Relaxed structures from a DFT study of self-trapped holes (a peroxide at charge +2) in amorphous InGaZnO4 of low density (4.75 g/cm³)

They can include metastable forms and reference structures, such as a clean host or a free molecule. Learned potentials proposed many of the starting structures, and made any amorphous part.

A periodic cell (24 Ga, 24 In, 96 O and 24 Zn atoms, charge +2), relaxed in r2SCAN:
168
Lattice="13.6523 0 0 0 13.6523 0 0 0 13.6523" pbc="T T T"
Zn 7.835 5.119 0.145
In 11.024 9.589 0.204
O 6.206 0.527 0.286
In 12.769 12.816 0.289
O 9.715 5.091 0.576
O 1.747 6.486 0.638
O 12.652 10.759 0.645
O 11.493 7.674 0.654
In 2.06 1.818 0.798
O 8.85 9.563 0.777
O 7.513 6.989 1.048
O 6.672 3.943 1.116
Ga 0.604 5.151 1.211
In 5.355 7.718 1.16
Zn 9.479 13.381 1.23
Ga 7.463 10.741 1.275
O 4.145 2.026 1.475
O 1.787 3.755 1.496
O 3.536 8.743 1.481
O 11.351 0.026 1.582
Zn 5.011 0.149 1.75
Ga 2.042 7.744 1.933
O 0.461 8.61 2.038
O 3.731 12.455 2.095
O 8.361 11.976 2.213
O 6.107 9.91 2.259
Ga 13.607 10.406 2.29
Ga 9.842 4.934 2.373
O 13.633 12.362 2.438
In 4 10.457 2.535
In 12.317 7.611 2.63
O 13.401 5.778 2.72
Zn 8.466 7.216 2.671
Zn 10.749 1.68 2.783
O 9.048 0.836 2.853
O 1.701 1.312 2.86
Ga 6.478 4.371 2.853
O 1.832 10.69 3.039
In 1.922 12.921 3.036
In 3.322 3.244 3.093
O 10.658 3.541 3.105
O 10.392 6.617 3.054
O 5.55 7.427 3.249
O 6.177 0.222 3.344
O 8.089 5.256 3.285
O 12.133 9.752 3.298
O 4.744 4.824 3.356
Zn 12.13 13.108 3.376
Ga 7.882 13.235 3.446
O 2.445 6.724 3.471
Zn 6.667 8.954 3.82
O 12.236 1.339 4.05
Ga 4.184 6.501 4.065
O 6.897 3.142 4.225
In 0.448 2.297 4.285
O 8.435 8.193 4.289
Ga 5.931 1.612 4.459
O 1.936 3.773 4.479
In 0.859 5.583 4.506
O 4.128 1.947 4.638
O 3.842 10.062 4.708
Zn 11.224 3.804 4.897
Ga 2.086 10.65 4.894
In 10.243 7.069 5.137
O 12.276 7.458 5.068
Zn 12.497 9.579 5.134
O 2.133 12.518 5.12
O 13.113 4.061 5.179
O 8.063 12.553 5.178
O 11.496 12.598 5.179
In 7.951 4.555 5.395
O 9.948 5.051 5.782
O 4.048 7.197 5.781
O 6.391 9.361 5.801
O 0.75 9.872 5.763
Ga 9.82 12.297 5.779
Zn 7.554 7.796 6.034
Ga 4.567 8.975 6.01
O 0.359 1.112 6.086
In 11.917 0.756 6.281
O 6.026 1.138 6.261
O 6.83 6.068 6.324
O 0.98 6.279 6.44
Zn 7.544 10.773 6.433
Ga 4.177 1.792 6.482
O 11.293 2.705 6.568
Ga 1.58 13.456 6.607
O 9.482 10.743 6.653
Zn 13.216 3.402 6.944
O 9.294 7.74 6.883
O 9.68 0.134 6.983
O 12.092 9.422 7.044
In 7.556 0.113 7.132
In 13.047 7.443 7.127
O 2.862 0.933 7.374
O 4.892 3.231 7.356
O 8.059 3.786 7.385
In 2.554 7.3 7.453
Zn 10.03 3.738 7.636
O 3.814 9.058 7.674
In 0.355 10.305 7.819
O 6.9 11.947 7.804
O 0.922 12.318 7.871
Ga 6.562 2.932 8.09
O 0.913 8.373 8.275
In 10.75 10.532 8.315
In 7.096 5.912 8.358
O 11.639 6.538 8.435
O 12.131 0.625 8.539
O 0.426 3.094 8.533
Ga 10.011 7.388 8.488
Zn 4.101 4.381 8.696
O 2.829 5.742 8.742
Zn 10.246 0.116 8.847
O 7.306 1.435 8.807
Zn 1.888 1.731 8.912
O 11.117 3.752 9.209
O 6.411 7.717 9.208
Zn 4.82 9.284 9.239
O 12.565 11.026 9.221
O 6.093 4.357 9.336
Zn 1.334 4.699 9.275
O 8.915 6.166 9.367
O 10.076 8.924 9.463
Zn 12.448 2.365 9.605
O 9.649 11.944 9.551
In 13.303 12.865 9.639
O 2.958 3.137 9.726
In 7.192 11.649 9.793
Ga 11.736 5.326 9.889
O 5.194 7.399 10.044
O 1.129 0.479 10.223
O 5.335 10.68 10.315
O 13.485 5.292 10.403
O 9.977 0.866 10.577
In 8.041 1.381 10.809
Ga 9.465 9.51 11.077
O 6.963 13.266 11.1
Zn 6.34 4.173 11.242
Ga 9.053 6.234 11.213
O 7.872 10.297 11.164
O 13.315 2.604 11.422
O 10.789 5.735 11.447
Ga 3.116 3.211 11.526
In 10.367 12.602 11.537
Zn 5.718 6.988 11.84
O 12.422 13.034 11.784
Ga 0.725 1.148 11.877
O 7.42 5.725 11.924
Ga 0.124 4.329 11.952
Zn 6.043 10.205 12.002
O 7.302 2.741 12.087
O 1.972 4.581 12.051
O 9.173 7.909 12.053
O 10.629 10.515 12.062
O 4.723 3.686 12.219
O 2.461 1.766 12.401
Ga 7.128 12.985 12.911
O 6.27 8.566 12.983
O 8.985 13.122 13.071
Zn 3.044 5.702 13.154
Zn 11.31 5.945 13.383
O 4.75 6.363 13.356
Ga 8.038 8.242 13.447
O 13.002 4.893 13.513
O 6.475 11.387 13.519
O 0.605 0.533 13.623
In 5.738 2.496 13.616

A periodic cell (24 Ga, 24 In, 96 O and 24 Zn atoms, charge +2), relaxed in HSE06:
168
Lattice="13.6523 0 0 0 13.6523 0 0 0 13.6523" pbc="T T T"
Zn 7.857 5.095 0.144
In 10.996 9.593 0.135
O 6.161 0.521 0.287
In 12.77 12.814 0.294
O 9.73 5.085 0.59
O 1.744 6.479 0.642
O 11.471 7.695 0.62
O 12.601 10.762 0.636
In 2.05 1.814 0.811
O 8.842 9.546 0.81
O 7.513 6.972 1.043
O 6.683 3.927 1.123
Ga 0.6 5.148 1.212
In 5.346 7.701 1.164
Zn 9.467 13.425 1.2
Ga 7.474 10.745 1.294
O 4.134 2.039 1.484
O 1.76 3.74 1.504
O 3.546 8.746 1.485
O 11.349 0.019 1.568
Zn 5 0.157 1.785
Ga 2.043 7.751 1.921
O 0.46 8.615 1.972
O 3.727 12.441 2.1
O 8.368 12.011 2.184
O 6.113 9.954 2.289
Ga 13.595 10.393 2.263
Ga 9.863 4.934 2.385
O 13.629 12.331 2.432
In 4.006 10.453 2.542
In 12.313 7.628 2.582
O 13.409 5.811 2.713
Zn 8.47 7.2 2.671
Zn 10.765 1.687 2.777
O 9.058 0.851 2.85
O 1.696 1.276 2.852
Ga 6.498 4.365 2.857
O 10.41 6.624 3.048
O 1.839 10.672 3.039
In 1.914 12.894 3.018
In 3.346 3.258 3.085
O 10.691 3.548 3.102
O 5.549 7.449 3.239
O 6.21 0.235 3.346
O 4.761 4.837 3.344
O 8.108 5.242 3.29
O 12.168 9.714 3.307
Zn 12.128 13.105 3.369
O 2.451 6.733 3.459
Ga 7.913 13.239 3.457
Zn 6.666 8.977 3.84
O 12.262 1.334 4.036
Ga 4.189 6.515 4.049
O 6.902 3.154 4.24
In 0.471 2.283 4.263
O 8.427 8.181 4.281
O 1.943 3.771 4.438
Ga 5.95 1.614 4.461
In 0.866 5.573 4.486
O 4.153 1.968 4.636
O 3.866 10.063 4.714
Zn 11.255 3.804 4.899
Ga 2.111 10.65 4.886
In 10.255 7.058 5.128
O 12.269 7.457 5.109
Zn 12.56 9.545 5.144
O 2.143 12.515 5.096
O 13.149 4.037 5.162
O 8.091 12.551 5.186
O 11.489 12.628 5.195
In 7.971 4.54 5.41
O 9.958 5.045 5.757
O 4.064 7.205 5.767
O 6.407 9.357 5.842
O 0.804 9.857 5.777
Ga 9.83 12.312 5.829
Zn 7.574 7.781 6.027
Ga 4.58 8.981 6.029
O 0.388 1.11 6.065
O 6.032 1.109 6.248
In 11.955 0.758 6.27
O 6.873 6.047 6.358
O 0.97 6.288 6.402
Ga 4.202 1.776 6.476
Zn 7.585 10.751 6.518
O 11.333 2.693 6.568
Ga 1.606 13.451 6.589
O 9.512 10.786 6.746
Zn 13.26 3.378 6.93
O 9.321 7.747 6.86
O 9.66 0.164 7
In 7.563 0.114 7.136
In 13.051 7.44 7.142
O 12.154 9.439 7.065
O 2.884 0.922 7.365
O 4.917 3.208 7.355
O 8.088 3.721 7.364
In 2.553 7.263 7.407
Zn 10.05 3.695 7.64
O 3.783 9.04 7.67
In 0.443 10.275 7.831
O 6.842 11.974 7.813
O 0.962 12.304 7.844
Ga 6.582 2.926 8.093
O 0.944 8.33 8.267
In 7.074 5.925 8.382
In 10.872 10.533 8.365
O 12.186 0.619 8.527
O 0.46 3.092 8.532
O 11.634 6.576 8.457
Ga 10.007 7.433 8.483
Zn 4.102 4.341 8.69
O 2.836 5.711 8.691
Zn 10.296 0.124 8.844
O 7.26 1.408 8.82
Zn 1.912 1.712 8.926
O 11.141 3.772 9.209
O 6.318 7.683 9.227
O 6.117 4.347 9.332
Zn 1.343 4.701 9.296
Zn 4.634 9.204 9.335
O 12.727 10.957 9.276
O 8.887 6.224 9.352
O 10.07 8.958 9.468
Zn 12.478 2.38 9.599
O 9.945 11.968 9.574
In 13.341 12.84 9.616
O 2.987 3.11 9.744
In 6.691 11.727 9.797
Ga 11.726 5.354 9.896
O 5.162 7.393 10.094
O 1.137 0.459 10.237
O 13.473 5.28 10.413
O 5.025 10.645 10.441
O 9.945 0.899 10.557
In 8.017 1.349 10.808
O 7.684 10.333 10.907
Ga 9.317 9.631 10.991
O 6.838 13.298 11.116
Zn 6.358 4.139 11.242
Ga 9.03 6.31 11.192
O 13.328 2.589 11.432
O 10.758 5.795 11.432
Ga 3.124 3.193 11.541
In 10.395 12.666 11.537
O 12.438 13.05 11.812
Ga 0.719 1.119 11.889
O 7.428 5.717 11.919
Zn 5.743 6.966 11.878
Ga 0.129 4.313 11.954
O 1.978 4.578 12.022
O 9.067 8.003 11.986
Zn 5.999 10.183 12.033
O 7.3 2.706 12.092
O 10.438 10.57 12.089
O 4.734 3.661 12.223
O 2.444 1.77 12.421
Ga 7.108 13.003 12.919
O 6.264 8.561 13.013
O 8.954 13.218 13.024
Zn 3.02 5.726 13.127
Zn 11.309 5.94 13.367
O 4.729 6.365 13.37
O 13.009 4.893 13.507
Ga 8.034 8.241 13.47
O 6.535 11.373 13.498
O 0.619 0.511 13.638
In 5.741 2.49 13.627

A periodic cell (24 Ga, 24 In, 96 O and 24 Zn atoms, charge +1, net moment 1 μB), relaxed in r2SCAN:
168
Lattice="13.6523 0 0 0 13.6523 0 0 0 13.6523" pbc="T T T"
O 6.128 0.543 0.235
Zn 7.848 5.093 0.177
In 11.014 9.602 0.252
In 12.792 12.816 0.304
O 9.73 5.071 0.6
O 1.726 6.52 0.624
O 12.68 10.748 0.626
O 11.498 7.678 0.652
In 2.057 1.85 0.792
O 8.846 9.585 0.8
O 6.675 3.928 1.149
O 7.516 6.97 1.081
Ga 0.597 5.173 1.202
In 5.355 7.731 1.169
Zn 9.482 13.441 1.155
Ga 7.476 10.777 1.31
O 4.124 2.057 1.468
O 1.794 3.789 1.471
O 3.529 8.764 1.484
O 11.345 13.645 1.572
Zn 4.971 0.181 1.736
Ga 2.04 7.756 1.939
O 0.453 8.607 2.07
O 3.721 12.462 2.097
O 6.116 9.909 2.24
O 8.357 12.063 2.195
Ga 13.605 10.406 2.289
Ga 9.857 4.926 2.401
O 13.608 12.367 2.44
O 8.992 1.01 2.629
In 12.302 7.607 2.639
In 4.009 10.464 2.562
O 13.391 5.778 2.713
Zn 8.388 7.149 2.75
O 1.664 1.325 2.842
Zn 10.745 1.7 2.787
Ga 6.483 4.328 2.896
O 1.814 10.712 3.019
In 1.902 12.937 3.022
In 3.31 3.267 3.104
O 10.749 3.567 3.107
O 10.38 6.622 3.051
O 5.55 7.432 3.238
O 6.176 0.322 3.262
O 8.099 5.203 3.331
O 12.104 9.768 3.275
O 4.739 4.832 3.351
Zn 12.073 13.058 3.383
Ga 7.906 13.405 3.371
O 2.437 6.719 3.46
Zn 6.697 8.969 3.823
O 12.207 1.294 4.042
Ga 4.181 6.512 4.052
In 0.401 2.302 4.266
O 6.841 3.152 4.303
O 1.887 3.781 4.449
O 8.391 8.092 4.373
Ga 5.872 1.611 4.477
In 0.834 5.6 4.514
O 4.074 1.98 4.66
O 3.785 10.048 4.699
Zn 11.201 3.827 4.936
Ga 2.059 10.67 4.877
O 12.294 7.462 5.045
In 10.241 7.056 5.136
Zn 12.477 9.581 5.114
O 2.1 12.54 5.107
O 8.135 12.89 5.113
O 13.101 4.067 5.187
O 11.418 12.55 5.179
In 7.904 4.598 5.503
O 6.347 9.45 5.652
O 0.719 9.902 5.742
O 9.939 5.061 5.81
O 4.053 7.199 5.765
Ga 9.718 12.278 5.8
Ga 4.597 8.985 5.99
O 0.315 1.123 6.085
O 5.892 0.969 6.215
Zn 7.557 7.868 6.22
In 11.867 0.708 6.272
O 0.98 6.304 6.446
Ga 4.189 1.782 6.518
O 11.33 2.672 6.566
O 6.917 6.072 6.599
Ga 1.56 13.484 6.597
O 9.393 10.763 6.734
Zn 13.235 3.336 6.931
O 9.444 7.853 6.851
O 12.101 9.44 7.03
Zn 7.489 10.327 7.038
O 9.71 0.104 7.053
In 7.547 0.164 7.08
O 8.175 3.337 7.142
In 13.027 7.447 7.13
O 2.83 0.953 7.38
O 4.951 3.209 7.371
In 2.574 7.332 7.449
Zn 10.021 3.645 7.632
O 3.91 9.026 7.695
In 0.346 10.321 7.802
O 6.944 11.995 7.849
O 0.916 12.334 7.862
Ga 6.65 3.038 8.111
O 6.998 8.664 8.12
O 0.913 8.393 8.256
In 10.755 10.517 8.301
O 11.607 6.55 8.447
O 0.443 3.097 8.537
Ga 9.96 7.4 8.493
O 12.142 0.642 8.57
Zn 4.168 4.396 8.679
O 2.863 5.738 8.7
In 6.786 6.482 8.65
O 7.217 1.433 8.828
Zn 10.252 0.15 8.88
Zn 1.903 1.745 8.929
Zn 5.273 9.032 9.071
O 11.103 3.751 9.208
Zn 1.363 4.712 9.242
O 12.557 11.046 9.215
O 6.197 4.456 9.29
O 8.77 6.317 9.414
O 10.164 8.921 9.508
Zn 12.463 2.386 9.599
O 9.667 11.934 9.604
In 13.316 12.878 9.634
O 2.985 3.162 9.712
In 7.407 11.738 9.788
Ga 11.734 5.331 9.872
O 5.47 7.288 10.018
O 1.157 0.471 10.235
O 5.508 10.501 10.269
O 13.49 5.289 10.372
O 9.94 0.869 10.601
In 7.99 1.383 10.787
Ga 9.499 9.48 11.096
O 7.882 10.275 11.136
O 6.913 13.256 11.105
Zn 6.376 4.193 11.194
Ga 9.049 6.235 11.236
O 13.327 2.613 11.421
O 10.787 5.733 11.435
Ga 3.132 3.249 11.511
In 10.394 12.623 11.561
Zn 5.674 6.962 11.834
O 12.438 13.038 11.795
Ga 0.745 1.162 11.874
Ga 0.133 4.347 11.933
O 1.978 4.611 12.033
O 7.454 5.694 11.984
Zn 6.131 10.198 12.046
O 7.289 2.743 12.084
O 9.185 7.912 12.098
O 10.589 10.534 12.111
O 4.741 3.728 12.19
O 2.471 1.806 12.393
Ga 7.1 13.013 12.917
O 6.291 8.551 12.997
O 8.955 13.136 13.028
Zn 3.033 5.726 13.159
Zn 11.3 5.942 13.387
O 4.739 6.377 13.377
O 13.006 4.908 13.494
Ga 8.052 8.223 13.501
O 6.489 11.397 13.524
O 0.631 0.531 13.615
In 5.723 2.534 13.607

A periodic cell (24 Ga, 24 In, 96 O and 24 Zn atoms, charge +1, net moment 1 μB), relaxed in HSE06:
168
Lattice="13.6523 0 0 0 13.6523 0 0 0 13.6523" pbc="T T T"
O 6.093 0.551 0.223
Zn 7.858 5.085 0.182
In 11.008 9.6 0.212
In 12.8 12.818 0.304
O 9.738 5.068 0.609
O 1.712 6.519 0.631
O 11.492 7.694 0.646
O 12.647 10.758 0.62
In 2.045 1.85 0.812
O 8.845 9.581 0.811
O 7.507 6.965 1.078
O 6.674 3.92 1.152
Ga 0.592 5.172 1.214
In 5.339 7.733 1.156
Zn 9.498 13.444 1.175
Ga 7.487 10.778 1.33
O 4.11 2.066 1.477
O 1.762 3.772 1.495
O 3.524 8.772 1.486
O 11.366 0.005 1.562
Zn 4.963 0.188 1.754
Ga 2.034 7.762 1.936
O 0.447 8.611 2.046
O 3.717 12.452 2.105
O 6.112 9.935 2.25
O 8.365 12.07 2.203
Ga 13.593 10.401 2.274
Ga 9.871 4.925 2.407
O 13.61 12.352 2.431
In 12.297 7.619 2.632
In 4.004 10.461 2.567
O 9.021 0.999 2.66
O 13.401 5.803 2.723
Zn 8.387 7.131 2.749
O 1.654 1.294 2.842
Zn 10.773 1.713 2.767
Ga 6.493 4.324 2.898
O 10.388 6.622 3.049
O 1.806 10.706 3.021
In 1.897 12.917 3.016
In 3.327 3.276 3.105
O 10.777 3.574 3.1
O 5.538 7.443 3.21
O 6.197 0.339 3.26
O 4.751 4.834 3.349
O 8.112 5.186 3.327
O 12.118 9.755 3.278
O 2.443 6.712 3.444
Zn 12.085 13.064 3.381
Ga 7.921 13.404 3.386
Zn 6.686 8.976 3.83
O 12.228 1.292 4.039
Ga 4.185 6.52 4.04
In 0.42 2.284 4.265
O 6.845 3.158 4.31
O 1.895 3.768 4.431
O 8.38 8.085 4.361
Ga 5.882 1.616 4.48
In 0.851 5.582 4.505
O 4.09 1.993 4.664
O 3.777 10.055 4.69
Zn 11.233 3.831 4.931
Ga 2.055 10.674 4.875
In 10.227 7.053 5.127
O 12.261 7.48 5.062
Zn 12.495 9.57 5.122
O 2.091 12.541 5.099
O 8.141 12.881 5.124
O 13.134 4.043 5.186
O 11.402 12.574 5.189
In 7.918 4.582 5.508
O 4.048 7.209 5.746
O 6.331 9.453 5.654
O 9.944 5.051 5.78
O 0.723 9.922 5.757
Ga 9.716 12.281 5.83
Ga 4.585 8.994 5.987
O 0.318 1.11 6.085
O 5.897 0.957 6.209
Zn 7.541 7.838 6.21
In 11.873 0.707 6.26
O 0.967 6.346 6.402
Ga 4.198 1.768 6.517
O 11.348 2.66 6.563
O 6.923 6.034 6.598
Ga 1.566 13.471 6.6
O 9.446 7.832 6.841
O 9.4 10.782 6.786
Zn 13.259 3.295 6.927
O 12.115 9.452 7.05
In 7.534 0.145 7.079
O 9.688 0.109 7.07
In 13.017 7.456 7.127
Zn 7.485 10.295 7.065
O 8.184 3.338 7.15
O 2.835 0.944 7.374
O 4.958 3.183 7.384
In 2.559 7.331 7.428
Zn 10.038 3.633 7.625
O 3.862 9.03 7.672
In 0.357 10.312 7.813
O 6.946 11.986 7.87
O 0.935 12.32 7.869
Ga 6.659 3.034 8.111
O 6.982 8.623 8.101
O 0.904 8.385 8.25
In 10.778 10.514 8.323
O 0.463 3.085 8.543
O 11.612 6.571 8.459
Ga 9.96 7.416 8.487
O 12.156 0.633 8.575
O 2.852 5.721 8.645
In 6.808 6.476 8.639
Zn 4.174 4.389 8.677
O 7.224 1.426 8.824
Zn 10.271 0.156 8.885
Zn 1.93 1.738 8.944
Zn 5.249 8.959 9.039
O 11.119 3.763 9.205
O 12.576 11.058 9.217
O 6.21 4.449 9.286
Zn 1.369 4.708 9.258
O 8.778 6.332 9.415
O 10.155 8.933 9.511
Zn 12.48 2.399 9.604
O 9.683 11.938 9.635
In 13.335 12.879 9.63
O 2.998 3.163 9.732
In 7.471 11.794 9.784
Ga 11.733 5.347 9.874
O 5.471 7.245 10.005
O 1.167 0.459 10.252
O 5.442 10.487 10.291
O 13.485 5.277 10.381
O 9.923 0.87 10.602
In 7.988 1.395 10.778
O 7.763 10.187 10.982
Ga 9.431 9.495 11.074
O 6.936 13.257 11.115
Zn 6.385 4.186 11.192
Ga 9.045 6.253 11.233
O 13.342 2.606 11.435
O 10.78 5.752 11.431
Ga 3.14 3.254 11.528
In 10.396 12.65 11.58
Zn 5.7 6.981 11.831
O 12.428 13.022 11.81
Ga 0.766 1.162 11.885
Ga 0.134 4.343 11.941
O 1.978 4.619 12.02
O 7.462 5.69 11.984
O 7.286 2.728 12.082
O 9.152 7.931 12.091
Zn 6.128 10.223 12.087
O 10.486 10.55 12.12
O 4.753 3.716 12.195
O 2.469 1.825 12.419
Ga 7.115 13.047 12.934
O 6.293 8.563 13.013
O 8.963 13.174 13.039
Zn 3 5.789 13.117
Zn 11.302 5.942 13.386
O 4.71 6.42 13.35
O 13.011 4.905 13.498
Ga 8.049 8.222 13.52
O 6.54 11.419 13.527
O 0.648 0.515 13.615
In 5.722 2.539 13.613
